Relaxed structures: Fd-3m Pd13Te3(100) on Fm-3m MgO(100)

1 cell of Pd13Te3(100) on 9 of MgO(100), with [01-1] along [011]; the film is strained by −1.5% and −1.5% in the plane and +2.8% along its normal. The learned potential PET-MAD placed the film on the substrate, for up to three pairs of terminations. DFT then relaxed up to 6 Å on each side of the interface, with the rest of the substrate held and the rest of the film rigid, and the same atoms of each slab alone.

The interface (81 Mg, 81 O, 52 Pd and 12 Te atoms), relaxed in r2SCAN+rVV10:
226
Lattice="8.8772 0 0 0 8.8772 0 0 0 44.8" pbc="T T F"
Mg 2.956 0 7.078
Mg 5.915 0 7.078
Mg 8.875 0 7.078
O 1.477 1.479 7.062
O 4.436 1.479 7.062
O 7.396 1.479 7.062
Mg 2.956 2.959 7.078
Mg 5.915 2.959 7.078
Mg 8.875 2.959 7.078
O 1.477 4.438 7.062
O 4.436 4.438 7.062
O 7.396 4.438 7.062
Mg 2.956 5.918 7.078
Mg 5.915 5.918 7.078
Mg 8.875 5.918 7.078
O 1.477 7.397 7.062
O 4.436 7.397 7.062
O 7.396 7.397 7.062
O 2.956 -0.001 9.185
O 5.915 -0.001 9.185
O 8.874 -0.001 9.185
Mg 1.477 1.479 9.166
Mg 4.436 1.479 9.166
Mg 7.395 1.479 9.166
O 2.956 2.958 9.185
O 5.915 2.958 9.185
O 8.874 2.958 9.185
Mg 1.477 4.439 9.166
Mg 4.436 4.439 9.166
Mg 7.395 4.439 9.166
O 2.956 5.918 9.185
O 5.915 5.918 9.185
O 8.874 5.918 9.185
Mg 1.477 7.397 9.166
Mg 4.436 7.397 9.166
Mg 7.395 7.397 9.166
Mg 2.957 0 11.261
Mg 5.916 0 11.261
Mg 8.875 0 11.261
O 1.478 1.479 11.278
O 4.437 1.479 11.278
O 7.396 1.479 11.278
Mg 2.957 2.959 11.261
Mg 5.916 2.959 11.261
Mg 8.875 2.959 11.261
O 1.478 4.438 11.278
O 4.437 4.438 11.278
O 7.396 4.438 11.278
Mg 2.957 5.918 11.261
Mg 5.916 5.918 11.261
Mg 8.875 5.918 11.261
O 1.478 7.397 11.278
O 4.437 7.397 11.278
O 7.396 7.397 11.278
O 0 0 13.361
O 2.959 0 13.361
O 5.918 0 13.361
Mg 1.48 1.48 13.361
Mg 4.439 1.48 13.361
Mg 7.398 1.48 13.361
O 0 2.959 13.361
O 2.959 2.959 13.361
O 5.918 2.959 13.361
Mg 1.48 4.439 13.361
Mg 4.439 4.439 13.361
Mg 7.398 4.439 13.361
O 0 5.918 13.361
O 2.959 5.918 13.361
O 5.918 5.918 13.361
Mg 1.48 7.398 13.361
Mg 4.439 7.398 13.361
Mg 7.398 7.398 13.361
Mg 0 0 15.453
Mg 2.959 0 15.453
Mg 5.918 0 15.453
O 1.48 1.48 15.453
O 4.439 1.48 15.453
O 7.398 1.48 15.453
Mg 0 2.959 15.453
Mg 2.959 2.959 15.453
Mg 5.918 2.959 15.453
O 1.48 4.439 15.453
O 4.439 4.439 15.453
O 7.398 4.439 15.453
Mg 0 5.918 15.453
Mg 2.959 5.918 15.453
Mg 5.918 5.918 15.453
O 1.48 7.398 15.453
O 4.439 7.398 15.453
O 7.398 7.398 15.453
O 0 0 17.546
O 2.959 0 17.546
O 5.918 0 17.546
Mg 1.48 1.48 17.546
Mg 4.439 1.48 17.546
Mg 7.398 1.48 17.546
O 0 2.959 17.546
O 2.959 2.959 17.546
O 5.918 2.959 17.546
Mg 1.48 4.439 17.546
Mg 4.439 4.439 17.546
Mg 7.398 4.439 17.546
O 0 5.918 17.546
O 2.959 5.918 17.546
O 5.918 5.918 17.546
Mg 1.48 7.398 17.546
Mg 4.439 7.398 17.546
Mg 7.398 7.398 17.546
Mg 0 0 19.644
Mg 2.96 -0.001 19.645
O 1.479 1.479 19.644
O 4.44 1.479 19.645
O 7.399 1.479 19.646
Mg 0.001 2.959 19.645
Mg 2.96 2.959 19.645
Mg 5.92 2.959 19.645
O 1.479 4.439 19.644
O 4.44 4.44 19.645
O 7.399 4.439 19.646
Mg 0 5.918 19.644
Mg 2.96 5.919 19.645
Mg 5.919 5.919 19.646
O 1.478 7.398 19.646
O 4.44 7.398 19.646
O 7.399 7.398 19.644
Mg 5.919 8.876 19.646
O 2.961 0.003 21.742
O 8.87 0.003 21.749
Mg 1.479 1.47 21.742
Mg 4.446 1.476 21.745
O 2.95 2.959 21.742
O 5.923 2.959 21.735
Mg 1.479 4.447 21.742
Mg 4.446 4.442 21.745
O 2.961 5.915 21.743
O 8.871 5.915 21.749
Mg 4.433 7.398 21.749
Mg 7.401 7.398 21.742
Mg 7.397 1.483 21.75
O 0.012 2.959 21.753
Mg 7.397 4.435 21.75
O 5.924 5.93 21.753
Mg 1.481 7.398 21.751
O 5.924 8.865 21.753
O 4.447 1.475 23.819
Mg 2.976 2.958 23.806
O 4.447 4.443 23.822
O 1.48 7.397 23.806
Mg 2.96 0.003 23.863
Mg 5.911 0.006 23.86
Mg 8.875 0 23.861
O 1.484 1.477 23.889
O 7.4 1.487 23.858
Mg 0.019 2.959 23.851
Mg 5.916 2.959 23.859
O 1.484 4.44 23.891
O 7.399 4.432 23.855
Mg 2.96 5.915 23.864
Mg 5.912 5.914 23.858
Mg 8.875 5.918 23.861
O 4.429 7.397 23.894
O 7.396 7.398 23.901
Pd 1.241 0.642 26.317
Pd 7.771 2.933 26.292
Pd 1.235 5.231 26.315
Pd 7.937 7.386 26.313
Pd 3.528 7.394 26.38
Pd 5.807 0.7 26.533
Pd 5.812 5.165 26.51
Te 3.45 2.942 26.636
Te 1.257 7.374 27.765
Te 5.758 7.365 27.838
Pd 3.492 5.075 27.938
Pd 3.485 0.817 27.952
Pd 1.2 2.934 27.974
Pd 7.989 0.909 28.063
Pd 5.65 2.941 28.115
Pd 7.983 4.964 28.059
Pd 7.947 7.375 29.402
Pd 3.507 7.379 29.542
Pd 1.361 0.554 29.586
Pd 5.642 0.561 29.597
Te 7.892 2.938 29.626
Pd 1.364 5.308 29.572
Pd 5.639 5.317 29.607
Pd 3.419 2.946 29.786
Pd 1.073 2.933 31.106
Pd 5.845 2.938 31.114
Te 3.494 0.696 31.214
Pd 7.94 0.706 31.203
Te 3.487 5.186 31.217
Pd 7.94 5.167 31.201
Pd 5.889 7.387 31.348
Pd 1.094 7.361 31.351
Pd 3.491 7.377 32.711
Pd 1.388 0.829 32.858
Pd 5.599 0.834 32.855
Pd 3.492 2.938 32.856
Pd 1.384 5.039 32.855
Pd 5.595 5.045 32.857
Te 7.928 7.376 32.857
Pd 7.932 2.938 32.96
Pd 7.929 0.562 34.337
Pd 7.926 5.315 34.336
Te 1.227 2.934 34.472
Te 5.757 2.941 34.473
Pd 1.286 7.372 34.465
Pd 5.699 7.378 34.471
Pd 3.495 0.44 34.627
Pd 3.49 5.429 34.627
Pd 3.489 2.933 35.806
Pd 1.135 0.828 36.092
Pd 5.852 0.836 36.097
Pd 1.129 5.038 36.093
Pd 5.852 5.044 36.104
Pd 7.934 7.379 36.141
Pd 7.929 2.94 36.224
Te 3.494 7.37 36.331
Pd 3.493 0.799 37.553
Pd 3.487 5.062 37.552
Pd 1.318 7.37 37.597
Pd 5.673 7.383 37.598
Te 7.933 0.624 37.733
Te 7.935 5.265 37.737
Pd 1.657 2.931 37.765
Pd 5.319 2.936 37.761

The strained slab of Fd-3m Pd13Te3(100) alone (52 Pd and 12 Te atoms), relaxed in r2SCAN+rVV10:
64
Lattice="8.8772 0 0 0 8.8772 0 0 0 25.6" pbc="T T F"
Te 3.499 2.94 7.08
Pd 7.944 2.935 7.13
Pd 1.164 0.627 7.231
Pd 5.848 0.635 7.234
Pd 1.165 5.234 7.233
Pd 5.846 5.247 7.23
Pd 7.944 7.375 7.225
Pd 3.507 7.378 7.34
Pd 3.504 0.927 8.62
Pd 3.507 4.951 8.622
Te 1.248 7.37 8.635
Te 5.764 7.378 8.637
Pd 1.317 2.931 8.73
Pd 5.691 2.943 8.726
Pd 7.946 0.892 8.895
Pd 7.942 4.981 8.893
Pd 5.599 0.609 10.35
Pd 1.411 5.265 10.35
Pd 3.506 7.376 10.334
Pd 7.944 7.375 10.254
Pd 1.411 0.594 10.355
Te 7.941 2.937 10.386
Pd 5.6 5.276 10.356
Pd 3.506 2.938 10.522
Pd 1.117 2.932 11.871
Pd 5.893 2.941 11.874
Te 3.506 0.702 11.994
Pd 7.945 0.719 11.972
Te 3.503 5.174 11.994
Pd 7.943 5.154 11.972
Pd 1.106 7.361 12.118
Pd 5.902 7.387 12.115
Pd 3.504 7.377 13.478
Pd 1.401 0.829 13.625
Pd 5.612 0.834 13.622
Pd 3.505 2.938 13.623
Pd 1.397 5.039 13.623
Pd 5.607 5.045 13.624
Te 7.941 7.376 13.624
Pd 7.945 2.938 13.727
Pd 7.942 0.562 15.104
Pd 7.939 5.315 15.103
Te 1.24 2.934 15.239
Te 5.77 2.941 15.24
Pd 1.298 7.372 15.232
Pd 5.712 7.378 15.238
Pd 3.508 0.44 15.394
Pd 3.503 5.429 15.394
Pd 3.502 2.933 16.573
Pd 1.148 0.828 16.859
Pd 5.865 0.836 16.864
Pd 1.142 5.038 16.86
Pd 5.865 5.044 16.871
Pd 7.947 7.379 16.908
Pd 7.942 2.94 16.991
Te 3.507 7.37 17.098
Pd 3.506 0.799 18.32
Pd 3.5 5.062 18.319
Pd 1.331 7.37 18.364
Pd 5.686 7.383 18.365
Te 7.946 0.624 18.5
Pd 1.67 2.931 18.532
Pd 5.332 2.936 18.529
Te 7.948 5.265 18.504

The interface (81 Mg, 81 O, 52 Pd and 12 Te atoms), relaxed in r2SCAN+rVV10:
226
Lattice="8.8772 0 0 0 8.8772 0 0 0 44.8" pbc="T T F"
Mg 2.956 0 6.617
Mg 5.915 0 6.617
Mg 8.875 0 6.617
O 1.477 1.479 6.601
O 4.436 1.479 6.601
O 7.396 1.479 6.601
Mg 2.956 2.959 6.617
Mg 5.915 2.959 6.617
Mg 8.875 2.959 6.617
O 1.477 4.438 6.601
O 4.436 4.438 6.601
O 7.396 4.438 6.601
Mg 2.956 5.918 6.617
Mg 5.915 5.918 6.617
Mg 8.875 5.918 6.617
O 1.477 7.397 6.601
O 4.436 7.397 6.601
O 7.396 7.397 6.601
O 2.956 -0.001 8.724
O 5.915 -0.001 8.724
O 8.874 -0.001 8.724
Mg 1.477 1.479 8.705
Mg 4.436 1.479 8.705
Mg 7.395 1.479 8.705
O 2.956 2.958 8.724
O 5.915 2.958 8.724
O 8.874 2.958 8.724
Mg 1.477 4.439 8.705
Mg 4.436 4.439 8.705
Mg 7.395 4.439 8.705
O 2.956 5.918 8.724
O 5.915 5.918 8.724
O 8.874 5.918 8.724
Mg 1.477 7.397 8.705
Mg 4.436 7.397 8.705
Mg 7.395 7.397 8.705
Mg 2.957 0 10.8
Mg 5.916 0 10.8
Mg 8.875 0 10.8
O 1.478 1.479 10.817
O 4.437 1.479 10.817
O 7.396 1.479 10.817
Mg 2.957 2.959 10.8
Mg 5.916 2.959 10.8
Mg 8.875 2.959 10.8
O 1.478 4.438 10.817
O 4.437 4.438 10.817
O 7.396 4.438 10.817
Mg 2.957 5.918 10.8
Mg 5.916 5.918 10.8
Mg 8.875 5.918 10.8
O 1.478 7.397 10.817
O 4.437 7.397 10.817
O 7.396 7.397 10.817
O 0 0 12.9
O 2.959 0 12.9
O 5.918 0 12.9
Mg 1.48 1.48 12.9
Mg 4.439 1.48 12.9
Mg 7.398 1.48 12.9
O 0 2.959 12.9
O 2.959 2.959 12.9
O 5.918 2.959 12.9
Mg 1.48 4.439 12.9
Mg 4.439 4.439 12.9
Mg 7.398 4.439 12.9
O 0 5.918 12.9
O 2.959 5.918 12.9
O 5.918 5.918 12.9
Mg 1.48 7.398 12.9
Mg 4.439 7.398 12.9
Mg 7.398 7.398 12.9
Mg 0 0 14.992
Mg 2.959 0 14.992
Mg 5.918 0 14.992
O 1.48 1.48 14.992
O 4.439 1.48 14.992
O 7.398 1.48 14.992
Mg 0 2.959 14.992
Mg 2.959 2.959 14.992
Mg 5.918 2.959 14.992
O 1.48 4.439 14.992
O 4.439 4.439 14.992
O 7.398 4.439 14.992
Mg 0 5.918 14.992
Mg 2.959 5.918 14.992
Mg 5.918 5.918 14.992
O 1.48 7.398 14.992
O 4.439 7.398 14.992
O 7.398 7.398 14.992
O 0 0 17.084
O 2.959 0 17.084
O 5.918 0 17.084
Mg 1.48 1.48 17.084
Mg 4.439 1.48 17.084
Mg 7.398 1.48 17.084
O 0 2.959 17.084
O 2.959 2.959 17.084
O 5.918 2.959 17.084
Mg 1.48 4.439 17.084
Mg 4.439 4.439 17.084
Mg 7.398 4.439 17.084
O 0 5.918 17.084
O 2.959 5.918 17.084
O 5.918 5.918 17.084
Mg 1.48 7.398 17.084
Mg 4.439 7.398 17.084
Mg 7.398 7.398 17.084
Mg 0 0.001 19.185
Mg 2.959 0.001 19.185
Mg 5.918 0.001 19.184
O 1.479 1.481 19.18
O 4.439 1.481 19.186
O 7.397 1.481 19.186
Mg 2.96 2.957 19.182
Mg 5.918 2.956 19.187
Mg 8.876 2.957 19.182
O 1.479 4.437 19.183
O 4.438 4.435 19.184
O 7.398 4.435 19.184
Mg 0.001 5.92 19.184
Mg 2.958 5.92 19.184
Mg 5.918 5.917 19.183
O 1.479 7.399 19.185
O 4.438 7.398 19.183
O 7.398 7.398 19.183
O 0.01 0.012 21.289
O 2.948 0.012 21.289
Mg 1.479 1.471 21.273
Mg 4.443 1.472 21.298
Mg 7.392 1.472 21.298
O 2.956 2.95 21.286
O 0.002 2.95 21.286
O 5.918 2.967 21.304
Mg 1.479 4.445 21.279
Mg 4.434 4.429 21.279
Mg 7.402 4.429 21.279
O 2.965 5.917 21.277
O 5.918 5.901 21.278
O 8.87 5.917 21.277
Mg 1.479 7.408 21.295
Mg 4.431 7.407 21.282
Mg 7.405 7.407 21.282
O 5.918 8.876 21.272
O 1.479 4.452 23.332
Mg 5.918 5.94 23.316
O 4.437 1.469 23.392
O 7.398 1.469 23.392
Mg 2.962 2.948 23.362
Mg 8.874 2.948 23.361
O 4.433 4.426 23.438
O 7.402 4.426 23.438
Mg 0.023 5.949 23.381
Mg 2.936 5.949 23.38
O 1.479 7.414 23.4
O 4.432 7.399 23.354
O 7.404 7.399 23.355
Mg 2.979 8.862 23.429
Mg 5.918 8.871 23.395
Mg 8.856 8.862 23.429
O 1.479 1.475 23.481
Mg 5.917 2.915 23.453
Pd 1.474 2.172 25.696
Pd 3.666 4.301 25.699
Pd 8.157 4.295 25.697
Te 5.909 6.204 26.102
Te 1.472 4.441 26.993
Pd 3.896 1.858 27.057
Pd 7.926 1.853 27.057
Pd 5.912 3.815 27.062
Pd 3.59 6.69 27.159
Pd 8.231 6.68 27.159
Pd 1.471 8.704 27.243
Pd 5.91 8.658 27.19
Pd 1.471 2.34 28.489
Pd 3.693 4.218 28.685
Pd 8.126 4.207 28.688
Pd 1.473 6.295 28.74
Te 3.697 8.767 28.684
Te 8.124 8.757 28.681
Pd 5.91 6.142 28.794
Pd 5.91 2.017 28.978
Pd 5.912 8.531 30.249
Pd 3.514 1.931 30.363
Pd 8.303 1.911 30.364
Te 5.909 4.169 30.382
Pd 3.607 6.589 30.374
Pd 8.216 6.572 30.373
Pd 1.472 8.652 30.358
Pd 1.472 4.221 30.525
Pd 3.869 4.235 31.869
Pd 7.952 4.209 31.866
Te 1.471 2.005 31.998
Pd 5.91 2.003 31.999
Te 1.472 6.444 31.998
Pd 5.911 6.442 31.998
Pd 7.951 8.648 32.131
Pd 3.869 8.673 32.128
Pd 1.47 8.716 33.449
Pd 3.596 2.137 33.609
Pd 8.224 2.12 33.609
Pd 1.476 4.206 33.567
Te 5.907 8.613 33.633
Pd 5.915 4.111 33.721
Pd 8.354 6.336 33.697
Pd 3.464 6.355 33.696
Pd 5.91 6.447 35.009
Pd 5.908 1.758 35.179
Pd 3.755 8.71 35.201
Pd 8.062 8.697 35.197
Pd 1.471 1.947 35.342
Te 3.717 4.215 35.29
Te 8.114 4.199 35.294
Pd 1.471 7.335 35.706
Pd 1.476 4.662 36.526
Pd 5.913 4.112 36.796
Pd 3.817 6.324 36.782
Pd 8.005 6.315 36.778
Pd 8.075 2.141 36.909
Pd 3.737 2.158 36.908
Pd 5.911 8.309 36.865
Te 1.465 0.471 37.414
Pd 1.475 6.828 38.305
Pd 3.71 8.589 38.281
Pd 8.107 8.575 38.289
Te 5.902 1.563 38.354

The strained slab of Fd-3m Pd13Te3(100) alone (52 Pd and 12 Te atoms), relaxed in r2SCAN+rVV10:
64
Lattice="8.8772 0 0 0 8.8772 0 0 0 25.92" pbc="T T F"
Te 5.901 6.03 6.598
Pd 1.467 2.389 6.697
Pd 3.706 4.142 6.67
Pd 8.101 4.129 6.669
Te 1.463 4.83 7.619
Pd 8.085 6.546 8.032
Pd 3.723 6.561 8.036
Pd 5.905 3.921 8.109
Pd 5.908 8.515 8.134
Pd 3.836 1.902 8.188
Pd 7.975 1.892 8.192
Pd 1.47 0.225 8.444
Pd 1.466 2.836 9.335
Pd 1.466 6.369 9.627
Te 3.735 8.634 9.621
Te 8.083 8.62 9.618
Pd 3.744 4.283 9.77
Pd 8.062 4.271 9.772
Pd 5.906 6.18 9.788
Pd 5.904 2.024 9.956
Pd 5.909 8.556 11.231
Pd 3.447 1.902 11.253
Pd 8.359 1.883 11.253
Te 5.903 4.17 11.351
Pd 3.588 6.586 11.356
Pd 8.223 6.57 11.357
Pd 1.468 8.612 11.379
Pd 1.466 4.294 11.523
Pd 3.864 4.236 12.842
Pd 7.946 4.21 12.84
Te 1.465 2.006 12.971
Pd 5.905 2.004 12.973
Te 1.466 6.445 12.972
Pd 5.906 6.443 12.972
Pd 7.946 8.649 13.105
Pd 3.864 8.675 13.102
Pd 1.465 8.718 14.422
Pd 1.471 4.207 14.54
Pd 3.591 2.138 14.582
Pd 8.219 2.122 14.583
Te 5.901 8.615 14.606
Pd 5.909 4.113 14.694
Pd 8.349 6.338 14.67
Pd 3.459 6.356 14.67
Pd 5.905 6.448 15.983
Pd 5.903 1.76 16.153
Pd 3.749 8.711 16.174
Pd 8.057 8.698 16.17
Pd 1.466 1.949 16.316
Te 3.712 4.216 16.263
Te 8.109 4.2 16.268
Pd 1.466 7.337 16.68
Pd 1.471 4.663 17.5
Pd 5.908 4.114 17.77
Pd 3.812 6.325 17.756
Pd 7.999 6.316 17.752
Pd 5.906 8.311 17.838
Pd 8.069 2.143 17.883
Pd 3.731 2.16 17.881
Te 1.46 0.472 18.387
Te 5.896 1.565 19.327
Pd 1.469 6.829 19.279
Pd 3.704 8.59 19.255
Pd 8.102 8.576 19.262

The interface (81 Mg, 81 O, 52 Pd and 12 Te atoms), relaxed in r2SCAN+rVV10:
226
Lattice="8.8772 0 0 0 8.8772 0 0 0 44.8" pbc="T T F"
Mg 2.956 0 6.546
Mg 5.915 0 6.546
Mg 8.875 0 6.546
O 1.477 1.479 6.53
O 4.436 1.479 6.53
O 7.396 1.479 6.53
Mg 2.956 2.959 6.546
Mg 5.915 2.959 6.546
Mg 8.875 2.959 6.546
O 1.477 4.438 6.53
O 4.436 4.438 6.53
O 7.396 4.438 6.53
Mg 2.956 5.918 6.546
Mg 5.915 5.918 6.546
Mg 8.875 5.918 6.546
O 1.477 7.397 6.53
O 4.436 7.397 6.53
O 7.396 7.397 6.53
Mg 1.477 1.479 8.634
Mg 4.436 1.479 8.634
Mg 7.395 1.479 8.634
Mg 1.477 4.439 8.634
Mg 4.436 4.439 8.634
Mg 7.395 4.439 8.634
Mg 1.477 7.397 8.634
Mg 4.436 7.397 8.634
Mg 7.395 7.397 8.634
O 2.956 -0.001 8.653
O 5.915 -0.001 8.653
O 8.874 -0.001 8.653
O 2.956 2.958 8.653
O 5.915 2.958 8.653
O 8.874 2.958 8.653
O 2.956 5.918 8.653
O 5.915 5.918 8.653
O 8.874 5.918 8.653
Mg 2.957 0 10.729
Mg 5.916 0 10.729
Mg 8.875 0 10.729
O 1.478 1.479 10.746
O 4.437 1.479 10.746
O 7.396 1.479 10.746
Mg 2.957 2.959 10.729
Mg 5.916 2.959 10.729
Mg 8.875 2.959 10.729
O 1.478 4.438 10.746
O 4.437 4.438 10.746
O 7.396 4.438 10.746
Mg 2.957 5.918 10.729
Mg 5.916 5.918 10.729
Mg 8.875 5.918 10.729
O 1.478 7.397 10.746
O 4.437 7.397 10.746
O 7.396 7.397 10.746
O 0 0 12.829
O 2.959 0 12.829
O 5.918 0 12.829
Mg 1.48 1.48 12.829
Mg 4.439 1.48 12.829
Mg 7.398 1.48 12.829
O 0 2.959 12.829
O 2.959 2.959 12.829
O 5.918 2.959 12.829
Mg 1.48 4.439 12.829
Mg 4.439 4.439 12.829
Mg 7.398 4.439 12.829
O 0 5.918 12.829
O 2.959 5.918 12.829
O 5.918 5.918 12.829
Mg 1.48 7.398 12.829
Mg 4.439 7.398 12.829
Mg 7.398 7.398 12.829
Mg 0 0 14.921
Mg 2.959 0 14.921
Mg 5.918 0 14.921
O 1.48 1.48 14.921
O 4.439 1.48 14.921
O 7.398 1.48 14.921
Mg 0 2.959 14.921
Mg 2.959 2.959 14.921
Mg 5.918 2.959 14.921
O 1.48 4.439 14.921
O 4.439 4.439 14.921
O 7.398 4.439 14.921
Mg 0 5.918 14.921
Mg 2.959 5.918 14.921
Mg 5.918 5.918 14.921
O 1.48 7.398 14.921
O 4.439 7.398 14.921
O 7.398 7.398 14.921
O 0 0 17.014
O 2.959 0 17.014
O 5.918 0 17.014
Mg 1.48 1.48 17.014
Mg 4.439 1.48 17.014
Mg 7.398 1.48 17.014
O 0 2.959 17.014
O 2.959 2.959 17.014
O 5.918 2.959 17.014
Mg 1.48 4.439 17.014
Mg 4.439 4.439 17.014
Mg 7.398 4.439 17.014
O 0 5.918 17.014
O 2.959 5.918 17.014
O 5.918 5.918 17.014
Mg 1.48 7.398 17.014
Mg 4.439 7.398 17.014
Mg 7.398 7.398 17.014
Mg 0.001 0.002 19.114
Mg 2.956 0.001 19.116
Mg 5.917 0.003 19.112
O 1.48 1.483 19.114
O 4.435 1.484 19.112
O 7.398 1.484 19.114
Mg -0.001 2.962 19.114
Mg 2.957 2.962 19.11
Mg 5.919 2.964 19.114
O 1.481 4.44 19.111
O 4.436 4.441 19.114
O 7.399 4.44 19.116
Mg 0 5.919 19.114
Mg 2.958 5.921 19.114
Mg 5.918 5.919 19.115
O 1.48 7.399 19.116
O 4.435 7.4 19.115
O 7.398 7.399 19.113
O 0 0.001 21.204
O 2.962 0.011 21.226
O 5.905 0.016 21.202
Mg 1.47 1.478 21.22
Mg 4.434 1.49 21.198
Mg 7.401 1.489 21.215
O 0.009 2.973 21.221
O 2.954 2.966 21.216
O 5.911 2.959 21.216
Mg 1.473 4.446 21.201
Mg 4.447 4.448 21.217
Mg 7.401 4.445 21.227
O 0.013 5.911 21.221
O 2.948 5.916 21.222
O 5.919 5.923 21.206
Mg 1.474 7.4 21.226
Mg 4.436 7.4 21.218
Mg 7.402 7.395 21.208
Mg 5.917 0 23.255
Mg 8.874 0.006 23.318
O 1.472 1.481 23.313
O 7.391 1.488 23.292
Mg 2.938 2.966 23.271
Mg 5.952 2.998 23.331
O 4.445 4.449 23.301
O 7.407 4.444 23.328
Mg 2.991 5.946 23.318
Mg 5.924 5.925 23.336
Mg 8.853 5.927 23.349
O 1.473 7.396 23.344
O 4.438 7.415 23.311
O 7.401 7.397 23.272
Mg 2.933 8.873 23.344
O 4.431 1.492 23.387
Mg 8.853 2.937 23.352
O 1.48 4.435 23.401
Pd 4.186 2.226 25.524
Pd 1.989 4.355 25.608
Te 6.66 8.598 26.013
Pd 0.463 6.713 26.195
Te 3.016 6.649 26.617
Pd 0.025 0.362 27.011
Pd 4.545 4.426 27.016
Pd 6.678 6.271 26.979
Pd 4.331 0.092 27.148
Pd 6.543 2.235 27.107
Pd 8.549 4.264 27.104
Pd 2.13 2.186 27.349
Pd 2.095 4.914 28.373
Pd 2.087 8.387 28.485
Te 4.382 2.326 28.625
Te 8.738 2.279 28.709
Pd 6.633 8.604 28.735
Pd 4.462 6.629 28.814
Pd 8.729 6.606 28.822
Pd 6.539 4.466 28.971
Pd 6.563 2.07 30.224
Pd 0.072 0.098 30.293
Pd 4.216 0.137 30.257
Pd 2.129 2.158 30.323
Pd 0.116 4.307 30.322
Pd 4.143 4.318 30.325
Te 6.606 6.633 30.375
Pd 2.143 6.619 30.518
Pd 4.54 6.638 31.837
Pd 8.622 6.612 31.835
Te 2.141 4.408 31.966
Pd 6.581 4.406 31.968
Te 2.143 8.847 31.967
Pd 6.582 8.845 31.967
Pd 4.54 2.199 32.097
Pd 8.622 2.173 32.1
Pd 2.144 2.188 33.392
Te 6.585 2.194 33.542
Pd 2.136 6.642 33.555
Pd 0.112 8.713 33.62
Pd 4.188 8.742 33.622
Pd 0.122 4.504 33.656
Pd 4.151 4.552 33.686
Pd 6.54 6.611 33.707
Pd 6.608 0.125 35.038
Pd 6.57 4.22 35.04
Pd 8.715 2.15 35.085
Pd 4.459 2.177 35.118
Te 8.742 6.622 35.215
Te 4.317 6.702 35.294
Pd 2.12 0.559 35.529
Pd 2.087 3.715 35.637
Pd 2.068 6.346 36.555
Pd 6.545 6.624 36.748
Pd 4.446 4.399 36.819
Pd 8.655 4.531 36.798
Pd 8.638 8.662 36.751
Pd 4.658 8.869 36.846
Pd 6.737 2.158 36.98
Te 3.199 2.102 37.494
Pd 0.635 2.137 37.663
Pd 2.187 8.603 38.123
Pd 4.185 6.652 38.263
Te 6.566 4.407 38.355

The strained slab of Fd-3m Pd13Te3(100) alone (52 Pd and 12 Te atoms), relaxed in r2SCAN+rVV10:
64
Lattice="8.8772 0 0 0 8.8772 0 0 0 25.92" pbc="T T F"
Te 6.599 0.005 6.574
Pd 4.154 2.23 6.703
Pd 2.155 4.155 6.856
Pd 0.621 6.616 7.259
Te 3.165 6.528 7.458
Pd 4.737 4.517 7.992
Pd 6.725 6.653 7.956
Pd 4.448 8.803 8.048
Pd 6.527 2.208 8.147
Pd 8.646 0.102 8.16
Pd 8.58 4.298 8.169
Pd 2.027 1.885 8.352
Pd 2.099 8.206 9.322
Pd 2.139 4.977 9.439
Te 4.291 2.341 9.561
Te 8.706 2.252 9.679
Pd 4.454 6.643 9.825
Pd 8.704 6.624 9.834
Pd 6.569 4.609 9.921
Pd 6.527 8.717 9.882
Pd 0.105 0.118 11.24
Pd 4.122 0.192 11.201
Pd 6.518 2.228 11.209
Pd 2.102 2.247 11.325
Pd 0.1 4.333 11.297
Pd 4.168 4.334 11.315
Te 6.586 6.697 11.388
Pd 2.125 6.661 11.529
Pd 4.521 6.688 12.832
Pd 8.604 6.662 12.83
Te 2.124 0.02 12.962
Pd 6.563 0.018 12.962
Te 2.123 4.458 12.961
Pd 6.562 4.456 12.962
Pd 4.521 2.249 13.091
Pd 8.603 2.223 13.094
Pd 2.125 2.238 14.387
Te 6.566 2.245 14.537
Pd 2.118 6.692 14.55
Pd 0.093 8.764 14.615
Pd 4.169 8.792 14.617
Pd 0.103 4.555 14.65
Pd 4.132 4.603 14.681
Pd 6.521 6.661 14.702
Pd 6.589 0.175 16.032
Pd 6.551 4.27 16.035
Pd 4.44 2.228 16.113
Pd 8.697 2.2 16.08
Te 8.723 6.673 16.209
Te 4.298 6.752 16.289
Pd 2.101 0.61 16.524
Pd 2.068 3.765 16.631
Pd 2.05 6.396 17.55
Pd 6.526 6.674 17.743
Pd 8.619 8.712 17.745
Pd 4.639 0.042 17.84
Pd 4.427 4.449 17.813
Pd 8.636 4.581 17.793
Pd 6.718 2.208 17.974
Te 3.18 2.152 18.489
Pd 0.616 2.187 18.658
Pd 2.168 8.654 19.118
Te 6.547 4.457 19.35
Pd 4.167 6.702 19.258
